Crystal record: Sc2TiS4Cl2 (I4/mmm)

This crystal was built from Sc2VS4Cl2 (I4/mmm; itself a randomly generated crystal) by replacing V by Ti.

We optimised the atoms and lattice with plane-wave PBE in VASP, keeping the symmetry. We then ran LAK (VASP) on the result. For comparison we relaxed it with the machine-learned potential PET-OMat-S.

Computing times, on virtual CPUs of a shared server
Method | k-points | One run
PBE (VASP) | 6×6×6 | 3.9 min on 2 CPUs
LAK (VASP) | 6×6×6 | 5.1 min on 4 CPUs
PET-OMat-S | n/a | under 1 s on 1 CPU
One run is the wall time to compute the 9-atom cell from scratch, at fixed geometry with those k-points, plus any analysis of its bands, orbitals and charges, which differs between methods.

A machine-learned potential finds that this structure, once disturbed, distorts and gains at least 90 meV per atom. The formation energy's elemental references include the S8 molecule.

The crystal is tetragonal (I4/mmm). Its primitive cell in POSCAR format:
Sc2TiS4Cl2
1.0
-3.5787 3.5787 5.0691
3.5787 -3.5787 5.0691
3.5787 3.5787 -5.0691
S Cl Sc Ti
4 2 2 1
Direct
0.2685 0.7315 0
0.7315 0.2685 0
0.7315 0.7315 0.463
0.2685 0.2685 0.537
0.75 0.25 0.5
0.25 0.75 0.5
0.5 0 0.5
0 0.5 0.5
0.5 0.5 0

Sc has 2 Cl at 2.53 and 4 S at 2.54 Å; Ti has 4 S at 2.34 Å.

At 0 K, PET-OMat-S finds it unstable, with imaginary vibration at the zone centre (down to 52i cm⁻¹).

Method | Band gap (eV) | Formation energy (eV/atom) | Volume per atom (Å³) | Bulk modulus (GPa)
PBE | 1.12 | −1.498 | 28.85 | n/a
PET-OMat-S | n/a | −1.540 | 28.87 | 43
LAK | 1.32 | n/a | n/a | n/a

In PBE the gap is nearly direct; the valence edge is mainly S p and Cl p; the conduction edge is mainly Ti d and Sc d. Local-orbital LDA in the program CP2K disagrees on the volume per atom, giving 26.63 Å³.